Relaxed surfaces of CsEuAsS3 (P21/c)

Miller indices refer to the conventional cell with roughly a = 9.4 Å, b = 8.4 Å, c = 8.8 Å, beta = 105.1°. A slab's termination, or an adsorbate's site, needn't be the most stable one. Unless it was free, the lattice is the bulk crystal's, which may come from another functional.

A (100) slab (8 As, 8 Cs, 8 Eu and 24 S atoms, net moment 56 μB), relaxed in r2SCAN+rVV10:
48
Lattice="8.3465 0 0 0 8.7854 0 0 0 32.9213" pbc="T T F"
Cs 0.384 1.577 8.274
Cs 3.789 5.97 8.274
S 5.662 0.115 8.98
S 6.858 4.508 8.98
S 3.465 2.816 9.705
S 0.709 7.209 9.705
As 3.738 0.615 9.968
As 0.435 5.008 9.968
Eu 5.969 3.068 11.351
Eu 6.55 7.461 11.351
S 0.144 1.377 11.631
S 4.03 5.77 11.631
S 4.354 0.655 12.181
S 8.165 5.047 12.181
Eu 2.328 3.375 12.425
Eu 1.845 7.768 12.425
As 7.931 1.388 13.859
As 4.588 5.781 13.859
S 4.826 3.562 14.051
S 7.694 7.955 14.051
S 1.569 1.821 14.787
S 2.604 6.214 14.787
Cs 4.783 0.301 15.628
Cs 7.736 4.694 15.628
Cs 3.563 3.827 17.293
Cs 0.61 8.219 17.293
S 6.778 2.307 18.135
S 5.742 6.7 18.135
S 3.52 0.566 18.87
S 0.653 4.959 18.87
As 0.415 2.74 19.063
As 3.758 7.133 19.063
Eu 6.019 0.753 20.496
Eu 6.501 5.145 20.496
S 3.992 3.474 20.741
S 0.181 7.866 20.741
S 8.203 2.751 21.29
S 4.317 7.143 21.29
Eu 2.377 1.06 21.57
Eu 1.796 5.453 21.57
As 4.608 3.513 22.953
As 7.911 7.906 22.953
S 4.882 1.312 23.216
S 7.638 5.704 23.216
S 2.685 4.013 23.941
S 1.489 8.406 23.941
Cs 7.962 2.551 24.648
Cs 4.557 6.944 24.648

A (111) slab (12 As, 12 Cs, 12 Eu and 36 S atoms, net moment 84 μB), relaxed in r2SCAN+rVV10 with the first 24 atoms held:
72
Lattice="12.118 0 0 4.0606 11.8882 0 0 0 29.6255" pbc="T T F"
S 9.135 4.038 12.82
Cs 10.203 0.631 13.019
Eu 8.504 6.886 13.066
S 11.887 6.827 13.572
Cs 3.3 0.058 13.699
S 4.556 9.88 13.683
S 5.573 6.653 13.778
Eu 2.699 7.582 13.967
As 2.56 4.041 14.302
S 9.688 9.252 14.429
S 0.902 2.564 14.57
As 8.065 3.666 14.749
As 5.978 8.621 14.877
S 13.141 9.722 15.055
S 4.355 3.035 15.197
As 11.483 8.245 15.323
Eu 11.344 4.704 15.658
S 8.47 5.633 15.848
Cs 6.683 0.34 15.927
S 9.488 2.407 15.943
S 2.156 5.46 16.054
Eu 5.539 5.4 16.56
Cs 15.958 11.656 16.607
S 4.908 8.249 16.806
Cs 4.1 4.655 8.336
S 3.117 8.042 8.382
S 6.185 1.885 8.81
Eu 14.428 10.749 8.914
S 11.355 10.461 9.06
S 5.463 10.78 9.057
Cs 9.006 3.916 9.189
As 8.345 7.935 9.641
Eu 8.502 11.53 9.622
S 11.341 1.452 9.709
As 7.573 0.609 10.012
S 6.744 6.406 10.008
As 13.888 7.514 10.077
S 2.779 1.848 10.45
S 10.142 6.926 10.503
As 1.019 0.449 10.642
Eu 5.001 8.534 10.988
S 3.128 6.223 11.316
Cs 12.432 4.243 11.412
S 14.171 9.413 11.409
S 7.922 9.304 11.453
Eu 11.239 9.272 11.883
S 6.455 0.241 11.952
Cs 5.543 3.642 11.976
Cs 8.5 8.644 17.65
S 3.527 0.157 17.674
Eu 2.804 3.014 17.743
S 11.99 2.874 18.217
S 6.121 2.983 18.172
Cs 13.729 8.044 18.214
S 10.916 6.064 18.31
Eu 9.043 3.753 18.637
As 13.024 11.837 18.983
S 3.901 5.361 19.122
S 11.264 10.438 19.176
As 12.274 4.773 19.548
S 7.299 5.881 19.617
As 6.471 11.678 19.613
S 14.82 10.834 19.917
Eu 5.541 0.757 20.003
As 5.698 4.352 19.984
Cs 5.037 8.371 20.436
S 8.58 1.506 20.568
S 2.688 1.825 20.565
Eu 11.733 1.538 20.712
S 7.859 10.402 20.816
S 10.926 4.245 21.244
Cs 9.944 7.632 21.29

A (11-1) slab (8 As, 8 Cs, 8 Eu and 24 S atoms, net moment 56 μB), relaxed in r2SCAN+rVV10:
48
Lattice="11.1545 0 0 -5.0854 10.9993 0 0 0 26.6088" pbc="T T F"
Cs -0.769 10.661 8.242
S 4.808 2.833 8.771
S 6.949 5.539 8.948
S 9.361 0.078 8.989
Cs 1.694 5.941 8.986
S -1.084 4.033 9.397
Eu 6.292 8.264 9.52
As 2.562 9.763 9.55
Eu 7.597 2.468 9.771
As 5.103 4.703 9.932
S -1.539 7.861 10.078
S -3.57 10.693 10.262
S 3.678 8.214 10.77
As -0.004 2.979 11.03
S 6.666 0.032 11.12
Eu -2.503 5.52 11.545
As -2.445 9.256 11.581
S 6.146 3.973 11.82
Eu 4.983 10.771 11.931
Cs 3.434 1.869 12.143
S 1.061 4.65 12.128
S 6.892 8.009 12.276
S 9.354 2.668 12.44
Cs 0.876 8.182 12.993
Cs 4.21 6.153 13.616
S 0.817 0.667 14.169
S -1.807 6.325 14.333
Cs 6.737 1.466 14.466
S 4.025 9.685 14.481
Eu 0.103 3.564 14.677
S -1.061 10.362 14.789
As 7.531 5.079 15.028
Eu -3.566 8.814 15.064
S 3.505 3.303 15.489
As 10.175 0.356 15.579
S 1.407 6.121 15.838
S 8.656 3.642 16.346
S 6.624 6.473 16.53
As -0.018 9.631 16.677
Eu 2.574 0.867 16.838
As 2.523 4.572 17.059
Eu -1.206 6.07 17.089
S 6.169 10.301 17.211
S 0.81 3.258 17.62
Cs 3.391 8.394 17.622
S -1.863 8.796 17.66
S 5.363 0.502 17.838
Cs 5.855 3.674 18.367
